Computed properties of Ca2HgO3 (R-3m)

This crystal was modelled from Ba2HgO3 (R-3m; itself a constructed crystal) by replacing Ba by Ca.

Method
The geometry is from HSE06 (VASP, 520 eV cutoff) under symmetry constraints. Values from r2SCAN (VASP) and the machine-learned potential MACE-MPA-0 follow a separate relaxation.

Computing times, on virtual CPUs of a shared Intel Xeon server
Method | k-points | One run
HSE06 (VASP) | 4×4×4 | 4.6 min on 12 CPUs
r2SCAN (VASP) | 8×8×8 | 3.1 min on 1 CPU
mBJ (VASP) | 8×8×8 | 3.1 min on 1 CPU
SCAN+rVV10 (VASP) | 8×8×8 | 2.2 min on 2 CPUs
r2SCAN0 (VASP) | 4×4×4 | 5.3 min on 6 CPUs
MACE-MPA-0 | n/a | under 1 s on 1 CPU
One run is the wall time to compute the 6-atom cell from scratch, at fixed geometry with those k-points, plus any analysis of its bands, orbitals and charges, which differs between methods. Semilocal runs correct the energies, forces and stresses of HSE06 (VASP) for a coarse k-mesh, and a single run's time leaves them out.

Spin-orbit coupling is left out of the properties listed below, though the crystal holds Hg. The HSE06 k-mesh is coarse, which can put its gap about 0.05 eV off.

Structure
data_Ca2HgO3
_symmetry_space_group_name_H-M 'R-3m'
_symmetry_Int_Tables_number 166
_cell_length_a 3.513
_cell_length_b 3.513
_cell_length_c 27.146
_cell_angle_alpha 90
_cell_angle_beta 90
_cell_angle_gamma 120
loop_
_atom_site_label
_atom_site_fract_x
_atom_site_fract_y
_atom_site_fract_z
O1 0 0 0.5
O2 0 0 0.0727
Ca1 0 0 0.2172
Hg1 0 0 0

Ca has 6 O at 2.35 to 2.45 Å.

Properties
Property | Method and value
Band gap (eV) | HSE06 gives 3.56, r2SCAN gives 2.70
Formation energy (eV/atom) | HSE06 gives −2.178, r2SCAN gives −2.349, MACE-MPA-0 gives −2.275
Volume per atom (Å³) | HSE06 gives 16.12, r2SCAN gives 16.04, MACE-MPA-0 gives 16.43
Bulk modulus (GPa) | MACE-MPA-0 gives 81
Harmonic-mean electron mass (m_e) | r2SCAN gives 0.889
Harmonic-mean hole mass (m_e) | r2SCAN gives 1.17

In HSE06 the gap is indirect; the valence edge is mainly O p; the conduction edge is mainly Hg p and O p. In VASP, PBEsol gives a harmonic-mean electron mass of 0.797 m_e (while in Quantum ESPRESSO it gives 0.720 m_e). r2SCAN0 typically makes a semiconductor's gap 0.7 eV too wide. The hybrid r2SCAN0 in the program VASP disagrees on the band gap, giving 4.54 eV.

Stability
At 0 K, PBEsol in the program Quantum ESPRESSO finds no imaginary vibration at the zone centre.